Relaxed structures from a DFT study of these cases:
- (cyclopentadienyl)indium adsorbed on a full inhibitor layer of (dimethylamino)trimethylsilane (bound by SiMe3(NMe2) + H* → SiC3H9* + C2H7N; 2.8 per nm²) on amorphous SiO2 with 4.1 OH per nm²
- the reaction O-H* + InCp → O-In* + CpH (InCp = (cyclopentadienyl)indium) at a full inhibitor layer of (dimethylamino)trimethylsilane (bound by SiMe3(NMe2) + H* → SiC3H9* + C2H7N; 2.8 per nm²) on amorphous SiO2 with 4.1 OH per nm²
- the reaction O-[C3H9Si]* + InCp → O-In* + [C3H9Si]C5H5 (InCp = (cyclopentadienyl)indium) at a full inhibitor layer of (dimethylamino)trimethylsilane (bound by SiMe3(NMe2) + H* → SiC3H9* + C2H7N; 2.8 per nm²) on amorphous SiO2 with 4.1 OH per nm²
- (cyclopentadienyl)indium adsorbed on a full inhibitor layer of (dimethylamino)trimethylsilane (bound by SiMe3(NMe2) + H* → SiC3H9* + C2H7N; 2.8 per nm²), less one molecule per cell, on amorphous SiO2 with 4.1 OH per nm²
- the reaction O-H* + InCp → O-In* + CpH (InCp = (cyclopentadienyl)indium) at a full inhibitor layer of (dimethylamino)trimethylsilane (bound by SiMe3(NMe2) + H* → SiC3H9* + C2H7N; 2.8 per nm²), less one molecule per cell, on amorphous SiO2 with 4.1 OH per nm²
- the reaction O-[C3H9Si]* + InCp → O-In* + [C3H9Si]C5H5 (InCp = (cyclopentadienyl)indium) at a full inhibitor layer of (dimethylamino)trimethylsilane (bound by SiMe3(NMe2) + H* → SiC3H9* + C2H7N; 2.8 per nm²), less one molecule per cell, on amorphous SiO2 with 4.1 OH per nm²

They can include metastable forms and reference structures, such as a clean host or a free molecule. Learned potentials proposed many of the starting structures, and made any amorphous part.

A slab (C6H27InO60Si31), relaxed in r2SCAN+rVV10 with the first 34 atoms held:
125
Lattice="12.0481 0 0 -0.1842 12.0409 0 0 0 27.5" pbc="T T F"
H 6.495 8.504 6
H 1.397 2.37 6.221
H 5.891 4.253 6.189
H 11.44 11.547 6.235
O 0.269 11.591 6.618
O 0.771 2.226 6.933
O 8.161 3.645 7.092
H 10.633 4.226 7.212
Si 6.606 3.958 7.436
Si 6.571 8.685 7.449
Si 0.771 0.764 7.654
O 7.192 10.182 7.743
H 2.94 4.14 7.884
Si 9.444 3.98 8.027
O 5.941 2.668 8.148
O 7.549 7.546 8.092
O 5.076 8.57 8.086
O 2.237 0.405 8.21
O 6.488 5.182 8.481
O 9.145 0.083 8.704
O 11.695 0.874 8.784
O 9.067 5.368 8.81
O 3.884 10.753 8.875
O 9.703 2.679 8.951
Si 7.654 6.183 8.968
Si 7.948 10.878 9
Si 3.326 0.06 9.347
Si 10.2 1.178 9.301
Si 4.285 9.267 9.312
O 8.806 9.659 9.647
O 2.968 8.441 9.835
O 6.863 11.426 10.101
O 5.329 9.28 10.562
O 2.308 11.819 10.685
Si 3.008 4.3 9.329
O 3.029 5.896 9.46
O 4.472 1.161 9.663
Si 5.358 2.518 9.66
O 4.37 3.74 9.989
O 1.791 3.611 10.151
O 7.29 6.444 10.52
Si 2.857 7.021 10.573
O 6.538 2.654 10.77
O 10.344 1.098 10.904
Si 9.211 9.473 11.21
O 1.414 6.787 11.273
O 10.701 9.986 11.484
O 11.731 3.275 11.566
O 4.135 7.043 11.588
Si 1.298 3.324 11.671
O 9.001 7.957 11.704
Si 7.123 11.482 11.72
O 9.046 3.187 11.767
Si 10.451 2.363 11.922
Si 7.663 7.078 11.947
Si 4.967 8.411 11.919
O 7.922 0.885 12.023
Si 7.601 2.462 11.974
Si 1.993 0.295 12.126
O 8.211 10.371 12.094
O 1.959 1.927 12.207
O 0.313 11.816 12.348
O 6.408 7.978 12.526
O 1.705 4.58 12.644
Si 1.183 6.128 12.743
Si 11.418 10.596 12.797
O 5.938 11.255 12.81
O 3.994 9.273 12.875
O 7.963 5.975 13.08
O 11.721 6.159 13.328
O 2.732 11.628 13.261
O 10.706 1.832 13.419
O 0.247 9.357 13.355
O 7.08 2.832 13.461
O 1.966 7.191 13.708
O 10.363 11.244 13.858
Si 3.351 10.296 13.957
Si 1.16 8.466 14.356
Si 10.219 0.693 14.459
Si 5.926 11.345 14.455
Si 8.313 6.263 14.65
O 8.651 0.982 14.721
O 9.702 7.11 14.706
Si 7.318 1.923 14.807
Si 11.22 6.577 14.844
H 6.642 7.715 14.753
O 6.106 0.853 14.904
O 2.279 9.501 14.89
H 1.798 1.751 14.98
O 4.51 10.757 14.961
O 7.083 10.488 15.178
O 7.104 7.1 15.333
H 0.871 3.214 15.363
O 0.133 7.78 15.406
O 8.641 4.941 15.504
H 8.011 4.176 15.648
C 1.368 2.34 15.794
O 10.971 0.842 15.861
H 10.458 4.868 15.904
O 11.32 5.319 15.855
O 7.323 2.883 16.08
H 2.198 2.702 16.407
H 9.912 10.209 16.395
H 9.254 8.578 16.472
H 1.195 11.221 16.695
Si 0.182 1.338 16.808
Si 7.479 10.268 16.784
C 9.187 9.573 16.908
H 6.124 8.233 17.188
H 8.475 0.517 17.262
H 6.701 0.394 17.525
H 5.195 9.701 17.527
C 0.798 11.848 17.497
C 6.179 9.234 17.617
C 7.483 11.938 17.663
H 11.025 3.277 17.764
H 9.482 9.508 17.959
H 0.082 11.248 18.065
H 1.813 0.057 18.161
C 11.464 2.362 18.17
In 7.482 2.973 18.185
H 10.685 1.792 18.686
H 6.408 9.135 18.682
H 7.65 11.778 18.731
H 0.153 2.664 18.917
